Relaxed structures from a DFT study of the ligand transfer O* + COCl2 → O-COCl* + Cl*, which hands Cl to a top Zn atom (originally bonded to 3 O) on bare wurtzite ZnO(10-10)

They can include metastable forms and reference structures, such as a clean host or a free molecule. Learned potentials proposed many of the starting structures, and made any amorphous part.

A slab (CCl2O65Zn64), relaxed in r2SCAN+rVV10 with the first 64 atoms held:
132
Lattice="12.232 0 0 -5.4269 10.9622 0 0 0 27.5" pbc="T T F"
O 2.527 0.332 6
O 8.643 0.332 6
O 4.228 3.072 6
O 10.344 3.072 6
O -0.187 5.813 6
O 5.929 5.813 6
O 1.514 8.554 6
O 7.63 8.554 6
Zn 0.992 1.289 6.344
Zn 7.108 1.289 6.344
Zn 2.693 4.03 6.344
Zn 8.809 4.03 6.344
Zn -1.722 6.77 6.344
Zn 4.394 6.77 6.344
Zn -0.02 9.511 6.344
Zn 6.096 9.511 6.344
Zn 3.892 1.382 6.815
Zn 10.008 1.382 6.815
Zn -0.522 4.123 6.815
Zn 5.593 4.123 6.815
Zn 1.179 6.863 6.815
Zn 7.295 6.863 6.815
Zn -3.236 9.604 6.815
Zn 2.88 9.604 6.815
O 5.562 0.35 6.964
O 11.678 0.35 6.964
O 1.147 3.091 6.964
O 7.263 3.091 6.964
O 2.848 5.832 6.964
O 8.964 5.832 6.964
O -1.566 8.572 6.964
O 4.55 8.572 6.964
O 3.349 1.715 8.765
O 9.465 1.715 8.765
O -1.066 4.455 8.765
O 5.05 4.455 8.765
O 0.635 7.196 8.765
O 6.751 7.196 8.765
O -3.779 9.936 8.765
O 2.336 9.936 8.765
Zn 6.102 0.01 8.878
Zn 12.218 0.01 8.878
Zn 1.687 2.75 8.878
Zn 7.803 2.75 8.878
Zn 3.389 5.491 8.878
Zn 9.505 5.491 8.878
Zn -1.026 8.231 8.878
Zn 5.09 8.231 8.878
Zn 3.021 0.02 9.675
Zn 9.136 0.02 9.675
Zn 4.722 2.76 9.675
Zn 10.838 2.76 9.675
Zn 0.307 5.501 9.675
Zn 6.423 5.501 9.675
Zn 2.008 8.242 9.675
Zn 8.124 8.242 9.675
O 0.285 1.722 9.758
O 6.401 1.722 9.758
O 1.986 4.463 9.758
O 8.102 4.463 9.758
O -2.428 7.203 9.758
O 3.688 7.203 9.758
O -0.727 9.944 9.758
O 5.389 9.944 9.758
O 2.491 0.349 11.557
O 8.606 0.348 11.561
Zn 0.811 1.391 11.64
Zn 6.932 1.397 11.643
O 4.197 3.093 11.557
O 10.313 3.094 11.558
Zn 2.518 4.135 11.641
Zn 8.638 4.134 11.642
O -0.222 5.834 11.552
O 5.892 5.834 11.556
Zn -1.896 6.868 11.637
Zn 4.212 6.876 11.642
O 1.475 8.555 11.567
O 7.591 8.573 11.557
Zn -0.192 9.609 11.639
Zn 5.912 9.616 11.642
Zn 3.893 1.381 12.433
Zn 10.007 1.384 12.439
Zn -0.507 4.126 12.446
Zn 5.596 4.122 12.438
Zn 7.291 6.861 12.434
Zn -3.239 9.601 12.431
Zn 2.873 9.595 12.44
O 1.149 3.082 12.542
Zn 1.17 6.84 12.473
O 5.557 0.345 12.551
O 11.67 0.346 12.553
O 7.262 3.091 12.559
O 2.846 5.828 12.551
O 8.957 5.834 12.557
O -1.575 8.567 12.551
O 4.543 8.569 12.556
O 3.347 1.723 14.342
O -1.052 4.455 14.329
O 5.053 4.465 14.348
O -3.778 9.932 14.347
O 9.466 1.714 14.355
O 0.627 7.17 14.376
O 6.757 7.196 14.352
O 2.333 9.931 14.357
Zn 6.099 0.018 14.496
Zn 12.21 0.013 14.5
Zn 1.673 2.77 14.492
Zn 7.803 2.757 14.511
Zn -2.713 5.481 14.486
Zn 3.367 5.493 14.499
Zn -1.02 8.235 14.474
Zn 5.082 8.229 14.502
Zn -1.215 2.664 14.964
Zn 4.891 2.662 14.961
Zn 6.604 5.39 14.962
Zn -3.929 8.132 14.958
Zn 2.171 8.122 14.971
Zn -2.237 10.887 14.952
Zn 3.887 10.869 14.962
Zn 0.436 5.4 15.173
O 0.319 1.7 15.315
O 6.428 1.708 15.321
O 2.023 4.439 15.319
O 8.146 4.451 15.332
O -2.389 7.182 15.335
O 3.718 7.182 15.323
O -0.703 9.928 15.31
O 5.423 9.918 15.323
O -0.645 5.512 17.02
C -1.188 6.423 17.577
Cl -0.493 7.987 17.731
Cl -2.672 6.232 18.421

A slab (CCl2O65Zn64), relaxed in r2SCAN+rVV10 with the first 64 atoms held:
132
Lattice="12.232 0 0 -5.4269 10.9622 0 0 0 27.5" pbc="T T F"
O 2.527 0.332 6
O 8.643 0.332 6
O 4.228 3.072 6
O 10.344 3.072 6
O -0.187 5.813 6
O 5.929 5.813 6
O 1.514 8.554 6
O 7.63 8.554 6
Zn 0.992 1.289 6.344
Zn 7.108 1.289 6.344
Zn 2.693 4.03 6.344
Zn 8.809 4.03 6.344
Zn -1.722 6.77 6.344
Zn 4.394 6.77 6.344
Zn -0.02 9.511 6.344
Zn 6.096 9.511 6.344
Zn 3.892 1.382 6.815
Zn 10.008 1.382 6.815
Zn -0.522 4.123 6.815
Zn 5.593 4.123 6.815
Zn 1.179 6.863 6.815
Zn 7.295 6.863 6.815
Zn -3.236 9.604 6.815
Zn 2.88 9.604 6.815
O 5.562 0.35 6.964
O 11.678 0.35 6.964
O 1.147 3.091 6.964
O 7.263 3.091 6.964
O 2.848 5.832 6.964
O 8.964 5.832 6.964
O -1.566 8.572 6.964
O 4.55 8.572 6.964
O 3.349 1.715 8.765
O 9.465 1.715 8.765
O -1.066 4.455 8.765
O 5.05 4.455 8.765
O 0.635 7.196 8.765
O 6.751 7.196 8.765
O -3.779 9.936 8.765
O 2.336 9.936 8.765
Zn 6.102 0.01 8.878
Zn 12.218 0.01 8.878
Zn 1.687 2.75 8.878
Zn 7.803 2.75 8.878
Zn 3.389 5.491 8.878
Zn 9.505 5.491 8.878
Zn -1.026 8.231 8.878
Zn 5.09 8.231 8.878
Zn 3.021 0.02 9.675
Zn 9.136 0.02 9.675
Zn 4.722 2.76 9.675
Zn 10.838 2.76 9.675
Zn 0.307 5.501 9.675
Zn 6.423 5.501 9.675
Zn 2.008 8.242 9.675
Zn 8.124 8.242 9.675
O 0.285 1.722 9.758
O 6.401 1.722 9.758
O 1.986 4.463 9.758
O 8.102 4.463 9.758
O -2.428 7.203 9.758
O 3.688 7.203 9.758
O -0.727 9.944 9.758
O 5.389 9.944 9.758
O 2.496 0.354 11.558
O 8.612 0.352 11.557
Zn 0.821 1.393 11.642
Zn 6.933 1.394 11.641
O 4.193 3.094 11.552
O 10.308 3.093 11.556
Zn 2.519 4.128 11.637
Zn 8.628 4.135 11.642
O -0.226 5.833 11.557
O 5.89 5.816 11.567
Zn -1.905 6.875 11.642
Zn 4.223 6.869 11.639
O 1.479 8.571 11.557
O 7.594 8.57 11.561
Zn -0.201 9.613 11.64
Zn 5.92 9.618 11.643
Zn 3.907 1.386 12.447
Zn 10.011 1.382 12.438
Zn -0.526 4.121 12.435
Zn 1.176 6.861 12.431
Zn 7.289 6.854 12.44
Zn -3.237 9.606 12.439
Zn 2.881 9.602 12.433
O 5.564 0.341 12.542
Zn 5.586 4.1 12.471
O 11.677 0.35 12.56
O 1.14 3.093 12.558
O 7.262 3.087 12.551
O 2.84 5.826 12.552
O 8.958 5.829 12.556
O -1.574 8.568 12.553
O 4.545 8.567 12.552
O 3.365 1.715 14.331
O 9.469 1.725 14.348
O 0.638 7.191 14.348
O 2.336 9.943 14.342
O 5.043 4.43 14.374
O -1.061 4.455 14.352
O 6.749 7.191 14.357
O -3.776 9.935 14.356
Zn 6.089 0.028 14.492
Zn 12.218 0.015 14.511
Zn 1.703 2.74 14.487
Zn 7.784 2.753 14.499
Zn 3.394 5.493 14.474
Zn 9.496 5.488 14.503
Zn -1.033 8.233 14.499
Zn 5.087 8.24 14.497
Zn -1.211 2.648 14.961
Zn 0.485 5.391 14.959
Zn 6.586 5.382 14.971
Zn -3.929 8.129 14.962
Zn 2.18 8.145 14.952
Zn -2.225 10.885 14.964
Zn 3.878 10.885 14.962
Zn 4.857 2.658 15.167
O 0.331 1.709 15.331
O 6.442 1.697 15.321
O 2.026 4.441 15.337
O 8.132 4.442 15.324
O -2.393 7.177 15.323
O 3.713 7.186 15.314
O -0.692 9.92 15.315
O 5.415 9.93 15.322
O 3.794 2.77 17.029
C 3.267 3.684 17.596
Cl 3.961 5.25 17.721
Cl 1.804 3.495 18.477

A slab (CCl2O65Zn64), relaxed in r2SCAN+rVV10 with the first 64 atoms held:
132
Lattice="12.232 0 0 -5.4269 10.9622 0 0 0 27.5" pbc="T T F"
O 2.527 0.332 6
O 8.643 0.332 6
O 4.228 3.072 6
O 10.344 3.072 6
O -0.187 5.813 6
O 5.929 5.813 6
O 1.514 8.554 6
O 7.63 8.554 6
Zn 0.992 1.289 6.344
Zn 7.108 1.289 6.344
Zn 2.693 4.03 6.344
Zn 8.809 4.03 6.344
Zn -1.722 6.77 6.344
Zn 4.394 6.77 6.344
Zn -0.02 9.511 6.344
Zn 6.096 9.511 6.344
Zn 3.892 1.382 6.815
Zn 10.008 1.382 6.815
Zn -0.522 4.123 6.815
Zn 5.593 4.123 6.815
Zn 1.179 6.863 6.815
Zn 7.295 6.863 6.815
Zn -3.236 9.604 6.815
Zn 2.88 9.604 6.815
O 5.562 0.35 6.964
O 11.678 0.35 6.964
O 1.147 3.091 6.964
O 7.263 3.091 6.964
O 2.848 5.832 6.964
O 8.964 5.832 6.964
O -1.566 8.572 6.964
O 4.55 8.572 6.964
O 3.349 1.715 8.765
O 9.465 1.715 8.765
O -1.066 4.455 8.765
O 5.05 4.455 8.765
O 0.635 7.196 8.765
O 6.751 7.196 8.765
O -3.779 9.936 8.765
O 2.336 9.936 8.765
Zn 6.102 0.01 8.878
Zn 12.218 0.01 8.878
Zn 1.687 2.75 8.878
Zn 7.803 2.75 8.878
Zn 3.389 5.491 8.878
Zn 9.505 5.491 8.878
Zn -1.026 8.231 8.878
Zn 5.09 8.231 8.878
Zn 3.021 0.02 9.675
Zn 9.136 0.02 9.675
Zn 4.722 2.76 9.675
Zn 10.838 2.76 9.675
Zn 0.307 5.501 9.675
Zn 6.423 5.501 9.675
Zn 2.008 8.242 9.675
Zn 8.124 8.242 9.675
O 0.285 1.722 9.758
O 6.401 1.722 9.758
O 1.986 4.463 9.758
O 8.102 4.463 9.758
O -2.428 7.203 9.758
O 3.688 7.203 9.758
O -0.727 9.944 9.758
O 5.389 9.944 9.758
O 2.491 0.348 11.557
O 8.606 0.354 11.558
Zn 0.816 1.392 11.641
Zn 6.927 1.396 11.643
O 4.195 3.092 11.56
O 10.307 3.092 11.558
Zn 2.514 4.131 11.642
Zn 8.629 4.134 11.642
O -0.222 5.828 11.559
O 5.901 5.837 11.564
Zn -1.9 6.869 11.641
Zn 4.219 6.87 11.639
O 1.483 8.573 11.56
O 7.593 8.569 11.555
Zn -0.196 9.616 11.64
Zn 5.921 9.613 11.637
Zn 3.892 1.376 12.439
Zn 10.007 1.382 12.439
Zn -0.525 4.118 12.444
Zn 5.596 4.123 12.44
Zn 1.177 6.859 12.437
Zn -3.233 9.589 12.437
Zn 2.879 9.606 12.437
O 11.669 0.348 12.549
Zn 7.305 6.867 12.458
O -1.565 8.564 12.543
O 5.558 0.346 12.558
O 1.14 3.087 12.556
O 7.258 3.087 12.559
O 2.843 5.828 12.553
O 8.961 5.825 12.554
O 4.542 8.571 12.55
O 0.629 7.199 14.347
O -3.769 9.931 14.327
O 3.353 1.717 14.352
O 9.475 1.709 14.357
O -1.072 4.455 14.356
O 5.051 4.457 14.355
O 6.759 7.2 14.365
O 2.351 9.941 14.356
Zn 0.001 0.011 14.479
Zn 6.099 0.007 14.505
Zn 7.806 2.748 14.506
Zn 1.685 2.752 14.506
Zn 3.378 5.489 14.497
Zn 9.492 5.506 14.505
Zn -1.05 8.233 14.493
Zn 5.084 8.221 14.477
Zn 4.906 2.649 14.964
Zn -1.212 2.654 14.981
Zn 0.472 5.398 14.97
Zn 6.6 5.395 14.974
Zn 2.173 8.137 14.961
Zn -2.235 10.873 14.968
Zn 3.901 10.872 14.976
Zn -3.972 8.165 15.096
O 0.321 1.693 15.32
O 6.44 1.697 15.322
O 2.011 4.446 15.321
O 8.134 4.439 15.323
O -2.407 7.19 15.319
O 3.713 7.185 15.314
O -0.696 9.92 15.32
O 5.444 9.91 15.318
Cl -4.339 9.089 17.521
Cl 5.174 8.141 17.887
C 6.185 9.527 17.92
O 5.89 10.613 18.242

A slab (CCl2O65Zn64), relaxed in r2SCAN+rVV10 with the first 64 atoms held:
132
Lattice="12.232 0 0 -5.4269 10.9622 0 0 0 27.5" pbc="T T F"
O 2.527 0.332 6
O 8.643 0.332 6
O 4.228 3.072 6
O 10.344 3.072 6
O -0.187 5.813 6
O 5.929 5.813 6
O 1.514 8.554 6
O 7.63 8.554 6
Zn 0.992 1.289 6.344
Zn 7.108 1.289 6.344
Zn 2.693 4.03 6.344
Zn 8.809 4.03 6.344
Zn -1.722 6.77 6.344
Zn 4.394 6.77 6.344
Zn -0.02 9.511 6.344
Zn 6.096 9.511 6.344
Zn 3.892 1.382 6.815
Zn 10.008 1.382 6.815
Zn -0.522 4.123 6.815
Zn 5.593 4.123 6.815
Zn 1.179 6.863 6.815
Zn 7.295 6.863 6.815
Zn -3.236 9.604 6.815
Zn 2.88 9.604 6.815
O 5.562 0.35 6.964
O 11.678 0.35 6.964
O 1.147 3.091 6.964
O 7.263 3.091 6.964
O 2.848 5.832 6.964
O 8.964 5.832 6.964
O -1.566 8.572 6.964
O 4.55 8.572 6.964
O 3.349 1.715 8.765
O 9.465 1.715 8.765
O -1.066 4.455 8.765
O 5.05 4.455 8.765
O 0.635 7.196 8.765
O 6.751 7.196 8.765
O -3.779 9.936 8.765
O 2.336 9.936 8.765
Zn 6.102 0.01 8.878
Zn 12.218 0.01 8.878
Zn 1.687 2.75 8.878
Zn 7.803 2.75 8.878
Zn 3.389 5.491 8.878
Zn 9.505 5.491 8.878
Zn -1.026 8.231 8.878
Zn 5.09 8.231 8.878
Zn 3.021 0.02 9.675
Zn 9.136 0.02 9.675
Zn 4.722 2.76 9.675
Zn 10.838 2.76 9.675
Zn 0.307 5.501 9.675
Zn 6.423 5.501 9.675
Zn 2.008 8.242 9.675
Zn 8.124 8.242 9.675
O 0.285 1.722 9.758
O 6.401 1.722 9.758
O 1.986 4.463 9.758
O 8.102 4.463 9.758
O -2.428 7.203 9.758
O 3.688 7.203 9.758
O -0.727 9.944 9.758
O 5.389 9.944 9.758
O 2.514 0.349 11.546
O 7.577 8.567 11.54
O 8.585 0.358 11.554
Zn 0.849 1.393 11.621
O 4.218 3.042 11.598
O 10.313 3.129 11.565
Zn 2.547 4.103 11.638
Zn 8.614 4.133 11.626
O -0.203 5.814 11.554
O 5.933 5.837 11.6
Zn -1.867 6.844 11.601
Zn 4.231 6.848 11.622
O 1.482 8.556 11.567
Zn -0.184 9.62 11.632
Zn 5.921 9.623 11.629
Zn 6.896 1.399 11.655
Zn 9.965 1.418 12.426
Zn -3.227 9.581 12.418
Zn 2.858 9.616 12.449
O 11.632 0.39 12.473
Zn -0.467 4.11 12.466
Zn 5.594 4.117 12.479
O 2.87 5.806 12.543
O 8.939 5.869 12.517
Zn 1.199 6.825 12.459
Zn 7.282 6.934 12.54
O -1.566 8.53 12.517
O 4.532 8.567 12.514
O 5.563 0.326 12.586
Zn 3.864 1.334 12.559
O 1.177 3.066 12.563
O 7.274 3.086 12.578
O -3.776 9.956 14.209
Zn 0.066 0.149 14.33
O -1.079 4.5 14.331
Zn 9.423 5.361 14.308
O 0.617 7.206 14.326
O 9.48 1.662 14.378
O 5.05 4.455 14.401
Zn 5.03 8.14 14.394
Zn -0.977 8.331 14.367
O 2.408 9.959 14.395
O 3.313 1.635 14.471
Zn 7.794 2.7 14.532
Zn 1.695 2.774 14.541
Zn 3.342 5.471 14.506
O 6.82 7.232 14.491
Zn 6.095 0.001 14.551
Zn 4.846 2.632 15.007
Zn -1.253 2.712 14.969
Zn 6.584 5.41 15.041
Zn 2.145 8.143 14.969
Zn 4.049 10.792 14.959
O 5.635 9.817 15.198
O 0.273 1.747 15.307
O 6.408 1.704 15.344
O 8.138 4.429 15.314
O 1.95 4.483 15.317
Zn 0.381 5.481 15.267
O 3.689 7.18 15.307
O -0.722 9.915 15.316
Zn -2.395 10.809 15.336
O -2.318 7.088 15.475
Zn 7.561 8.748 15.471
C -1.892 6.602 16.581
O -0.777 6.147 16.822
Cl -3.671 9.884 17.167
Cl -3.083 6.529 17.863

A slab (CCl2O65Zn64), relaxed in r2SCAN+rVV10 with the first 64 atoms held:
132
Lattice="12.232 0 0 -5.4269 10.9622 0 0 0 27.5" pbc="T T F"
O 2.527 0.332 6
O 8.643 0.332 6
O 4.228 3.072 6
O 10.344 3.072 6
O -0.187 5.813 6
O 5.929 5.813 6
O 1.514 8.554 6
O 7.63 8.554 6
Zn 0.992 1.289 6.344
Zn 7.108 1.289 6.344
Zn 2.693 4.03 6.344
Zn 8.809 4.03 6.344
Zn -1.722 6.77 6.344
Zn 4.394 6.77 6.344
Zn -0.02 9.511 6.344
Zn 6.096 9.511 6.344
Zn 3.892 1.382 6.815
Zn 10.008 1.382 6.815
Zn -0.522 4.123 6.815
Zn 5.593 4.123 6.815
Zn 1.179 6.863 6.815
Zn 7.295 6.863 6.815
Zn -3.236 9.604 6.815
Zn 2.88 9.604 6.815
O 5.562 0.35 6.964
O 11.678 0.35 6.964
O 1.147 3.091 6.964
O 7.263 3.091 6.964
O 2.848 5.832 6.964
O 8.964 5.832 6.964
O -1.566 8.572 6.964
O 4.55 8.572 6.964
O 3.349 1.715 8.765
O 9.465 1.715 8.765
O -1.066 4.455 8.765
O 5.05 4.455 8.765
O 0.635 7.196 8.765
O 6.751 7.196 8.765
O -3.779 9.936 8.765
O 2.336 9.936 8.765
Zn 6.102 0.01 8.878
Zn 12.218 0.01 8.878
Zn 1.687 2.75 8.878
Zn 7.803 2.75 8.878
Zn 3.389 5.491 8.878
Zn 9.505 5.491 8.878
Zn -1.026 8.231 8.878
Zn 5.09 8.231 8.878
Zn 3.021 0.02 9.675
Zn 9.136 0.02 9.675
Zn 4.722 2.76 9.675
Zn 10.838 2.76 9.675
Zn 0.307 5.501 9.675
Zn 6.423 5.501 9.675
Zn 2.008 8.242 9.675
Zn 8.124 8.242 9.675
O 0.285 1.722 9.758
O 6.401 1.722 9.758
O 1.986 4.463 9.758
O 8.102 4.463 9.758
O -2.428 7.203 9.758
O 3.688 7.203 9.758
O -0.727 9.944 9.758
O 5.389 9.944 9.758
O 2.487 0.368 11.538
O 7.599 8.556 11.543
O 8.582 0.335 11.564
Zn 0.802 1.387 11.639
Zn 6.931 1.413 11.62
O 4.2 3.057 11.597
O 10.297 3.103 11.558
Zn 2.529 4.125 11.633
O -0.207 5.83 11.566
O 5.94 5.835 11.591
Zn -1.9 6.847 11.626
Zn 4.251 6.862 11.634
O 1.501 8.565 11.556
Zn -0.159 9.599 11.6
Zn 5.933 9.603 11.635
Zn 8.615 4.153 11.656
Zn 9.977 1.389 12.433
Zn -3.221 9.598 12.403
O 5.513 0.35 12.512
O 11.637 0.357 12.518
Zn 3.819 1.364 12.527
O 1.149 3.085 12.547
Zn -0.529 4.12 12.451
Zn 5.588 4.128 12.468
O 2.869 5.817 12.536
Zn 1.215 6.857 12.454
Zn 7.312 6.907 12.546
O -1.536 8.576 12.508
Zn 2.915 9.561 12.458
O 7.253 3.081 12.573
O 8.966 5.836 12.577
O 4.574 8.549 12.555
O -3.745 9.932 14.214
Zn 6.223 0.169 14.284
O 0.618 7.204 14.33
Zn -1.108 8.092 14.342
O 2.307 9.945 14.332
O 9.458 1.728 14.359
O -1.079 4.442 14.37
O 5.045 4.473 14.39
Zn 6.788 10.908 14.428
O 3.359 1.609 14.492
Zn 1.705 2.761 14.474
Zn 7.804 2.786 14.53
Zn 3.372 5.545 14.497
Zn 9.481 5.519 14.542
O 6.797 7.265 14.46
Zn 5.063 8.22 14.527
Zn -1.18 2.615 14.955
Zn 4.853 2.686 15.03
Zn 0.475 5.398 14.957
Zn 6.585 5.454 15.008
Zn 3.866 10.876 14.958
Zn 2.054 8.202 15.246
O 0.365 1.647 15.253
O 6.409 1.713 15.328
O 2.022 4.445 15.29
O 8.109 4.466 15.346
O -2.425 7.223 15.323
O 3.641 7.234 15.308
Zn -3.983 8.308 15.332
O 5.401 9.935 15.292
Zn 2.723 0.057 15.443
O -0.664 9.942 15.474
C -0.005 9.78 16.571
O 0.904 8.988 16.776
Cl -3.643 9.851 17.158
Cl -0.443 10.878 17.861

A slab (CCl2O65Zn64), relaxed in r2SCAN+rVV10 with the first 64 atoms held:
132
Lattice="12.232 0 0 -5.4269 10.9622 0 0 0 27.5" pbc="T T F"
O 2.527 0.332 6
O 8.643 0.332 6
O 4.228 3.072 6
O 10.344 3.072 6
O -0.187 5.813 6
O 5.929 5.813 6
O 1.514 8.554 6
O 7.63 8.554 6
Zn 0.992 1.289 6.344
Zn 7.108 1.289 6.344
Zn 2.693 4.03 6.344
Zn 8.809 4.03 6.344
Zn -1.722 6.77 6.344
Zn 4.394 6.77 6.344
Zn -0.02 9.511 6.344
Zn 6.096 9.511 6.344
Zn 3.892 1.382 6.815
Zn 10.008 1.382 6.815
Zn -0.522 4.123 6.815
Zn 5.593 4.123 6.815
Zn 1.179 6.863 6.815
Zn 7.295 6.863 6.815
Zn -3.236 9.604 6.815
Zn 2.88 9.604 6.815
O 5.562 0.35 6.964
O 11.678 0.35 6.964
O 1.147 3.091 6.964
O 7.263 3.091 6.964
O 2.848 5.832 6.964
O 8.964 5.832 6.964
O -1.566 8.572 6.964
O 4.55 8.572 6.964
O 3.349 1.715 8.765
O 9.465 1.715 8.765
O -1.066 4.455 8.765
O 5.05 4.455 8.765
O 0.635 7.196 8.765
O 6.751 7.196 8.765
O -3.779 9.936 8.765
O 2.336 9.936 8.765
Zn 6.102 0.01 8.878
Zn 12.218 0.01 8.878
Zn 1.687 2.75 8.878
Zn 7.803 2.75 8.878
Zn 3.389 5.491 8.878
Zn 9.505 5.491 8.878
Zn -1.026 8.231 8.878
Zn 5.09 8.231 8.878
Zn 3.021 0.02 9.675
Zn 9.136 0.02 9.675
Zn 4.722 2.76 9.675
Zn 10.838 2.76 9.675
Zn 0.307 5.501 9.675
Zn 6.423 5.501 9.675
Zn 2.008 8.242 9.675
Zn 8.124 8.242 9.675
O 0.285 1.722 9.758
O 6.401 1.722 9.758
O 1.986 4.463 9.758
O 8.102 4.463 9.758
O -2.428 7.203 9.758
O 3.688 7.203 9.758
O -0.727 9.944 9.758
O 5.389 9.944 9.758
O 5.877 5.827 11.542
O 7.621 8.565 11.547
O 2.523 0.301 11.6
O 8.614 0.393 11.568
Zn 0.851 1.361 11.637
Zn 6.913 1.394 11.622
O 4.236 3.098 11.601
O 10.326 3.071 11.554
Zn 2.533 4.107 11.618
Zn 8.666 4.106 11.602
O -0.225 5.81 11.569
Zn -1.889 6.877 11.632
Zn 4.22 6.881 11.627
O 1.454 8.579 11.555
Zn 5.956 9.608 11.615
Zn -0.234 9.622 11.655
Zn 7.303 6.837 12.429
Zn 2.829 9.646 12.427
Zn 3.898 1.379 12.482
Zn 10.076 1.365 12.465
O 1.173 3.066 12.538
O 7.239 3.128 12.516
Zn -0.502 4.076 12.464
Zn 5.582 4.197 12.55
O 2.824 5.831 12.507
O 8.965 5.787 12.532
Zn 1.147 6.875 12.45
O 4.496 8.617 12.461
O 5.578 0.346 12.58
O 11.714 0.317 12.556
O -1.564 8.544 12.586
Zn -3.263 9.554 12.559
O 6.735 7.233 14.209
O 9.481 1.758 14.337
Zn 7.746 2.576 14.284
O -1.094 4.44 14.333
Zn 5.156 8.394 14.311
O 3.365 1.723 14.403
Zn 3.305 5.399 14.384
Zn -2.642 5.607 14.373
O 0.693 7.213 14.398
O 2.351 9.891 14.383
Zn -0.003 0.02 14.532
Zn 1.655 2.736 14.499
O 5.1 4.506 14.491
O -3.809 9.849 14.47
Zn 0.662 10.931 14.537
Zn -1.039 8.236 14.554
Zn 0.42 5.4 14.985
Zn 2.327 8.058 14.962
Zn -2.292 10.867 15.013
Zn 3.849 10.937 14.989
Zn 4.895 2.684 15.05
O 3.919 7.086 15.184
O 0.278 1.725 15.292
O 6.449 1.699 15.317
Zn -1.301 2.718 15.312
O 1.973 4.446 15.309
O -2.426 7.186 15.326
Zn 8.123 8.064 15.341
O -0.726 9.937 15.344
O 5.377 9.971 15.315
O 8.143 4.37 15.438
Zn 5.784 6.059 15.473
C 8.047 4.057 16.638
Cl 6.859 7.122 17.168
Cl 9.942 3.425 17.282
O 7.268 3.956 17.504

A slab (CCl2O65Zn64), relaxed in r2SCAN+rVV10 with the first 64 atoms held:
132
Lattice="12.232 0 0 -5.4269 10.9622 0 0 0 27.5" pbc="T T F"
O 2.527 0.332 6
O 8.643 0.332 6
O 4.228 3.072 6
O 10.344 3.072 6
O -0.187 5.813 6
O 5.929 5.813 6
O 1.514 8.554 6
O 7.63 8.554 6
Zn 0.992 1.289 6.344
Zn 7.108 1.289 6.344
Zn 2.693 4.03 6.344
Zn 8.809 4.03 6.344
Zn -1.722 6.77 6.344
Zn 4.394 6.77 6.344
Zn -0.02 9.511 6.344
Zn 6.096 9.511 6.344
Zn 3.892 1.382 6.815
Zn 10.008 1.382 6.815
Zn -0.522 4.123 6.815
Zn 5.593 4.123 6.815
Zn 1.179 6.863 6.815
Zn 7.295 6.863 6.815
Zn -3.236 9.604 6.815
Zn 2.88 9.604 6.815
O 5.562 0.35 6.964
O 11.678 0.35 6.964
O 1.147 3.091 6.964
O 7.263 3.091 6.964
O 2.848 5.832 6.964
O 8.964 5.832 6.964
O -1.566 8.572 6.964
O 4.55 8.572 6.964
O 3.349 1.715 8.765
O 9.465 1.715 8.765
O -1.066 4.455 8.765
O 5.05 4.455 8.765
O 0.635 7.196 8.765
O 6.751 7.196 8.765
O -3.779 9.936 8.765
O 2.336 9.936 8.765
Zn 6.102 0.01 8.878
Zn 12.218 0.01 8.878
Zn 1.687 2.75 8.878
Zn 7.803 2.75 8.878
Zn 3.389 5.491 8.878
Zn 9.505 5.491 8.878
Zn -1.026 8.231 8.878
Zn 5.09 8.231 8.878
Zn 3.021 0.02 9.675
Zn 9.136 0.02 9.675
Zn 4.722 2.76 9.675
Zn 10.838 2.76 9.675
Zn 0.307 5.501 9.675
Zn 6.423 5.501 9.675
Zn 2.008 8.242 9.675
Zn 8.124 8.242 9.675
O 0.285 1.722 9.758
O 6.401 1.722 9.758
O 1.986 4.463 9.758
O 8.102 4.463 9.758
O -2.428 7.203 9.758
O 3.688 7.203 9.758
O -0.727 9.944 9.758
O 5.389 9.944 9.758
O 2.514 0.349 11.546
O 7.577 8.567 11.54
O 8.585 0.358 11.554
Zn 0.849 1.394 11.621
O 4.218 3.042 11.598
O 10.313 3.129 11.565
Zn 2.547 4.103 11.638
Zn 8.614 4.134 11.626
O -0.203 5.814 11.554
O 5.933 5.837 11.6
Zn -1.867 6.844 11.601
Zn 4.231 6.848 11.622
O 1.482 8.556 11.567
Zn -0.184 9.62 11.632
Zn 5.921 9.623 11.629
Zn 6.896 1.399 11.655
Zn 9.965 1.418 12.426
Zn -3.227 9.581 12.418
Zn 2.858 9.616 12.449
O 11.632 0.39 12.473
Zn -0.467 4.11 12.466
Zn 5.594 4.117 12.479
O 2.87 5.806 12.543
O 8.939 5.869 12.518
Zn 1.199 6.825 12.459
Zn 7.282 6.935 12.54
O -1.566 8.53 12.517
O 4.532 8.567 12.514
O 5.563 0.326 12.586
Zn 3.864 1.334 12.559
O 1.176 3.066 12.563
O 7.275 3.086 12.578
O -3.776 9.957 14.209
Zn 0.066 0.15 14.329
O -1.079 4.5 14.331
Zn 9.424 5.362 14.309
O 0.618 7.206 14.326
O 9.48 1.662 14.379
O 5.05 4.455 14.401
Zn 5.029 8.14 14.394
Zn -0.977 8.331 14.367
O 2.408 9.959 14.395
O 3.313 1.635 14.471
Zn 7.794 2.7 14.531
Zn 1.695 2.774 14.542
Zn 3.342 5.472 14.507
O 6.82 7.232 14.491
Zn 6.095 0.001 14.551
Zn 4.846 2.633 15.007
Zn -1.254 2.713 14.97
Zn 6.584 5.41 15.041
Zn 2.144 8.144 14.969
Zn 4.049 10.792 14.96
O 5.635 9.817 15.198
O 0.273 1.747 15.308
O 6.407 1.705 15.344
O 8.138 4.429 15.315
O 1.951 4.483 15.317
Zn 0.381 5.48 15.267
O 3.688 7.18 15.308
O -0.721 9.915 15.316
Zn -2.395 10.809 15.336
O -2.317 7.088 15.476
Zn 7.56 8.749 15.472
C -1.892 6.602 16.582
O -0.776 6.148 16.822
Cl -3.671 9.884 17.167
Cl -3.083 6.529 17.864
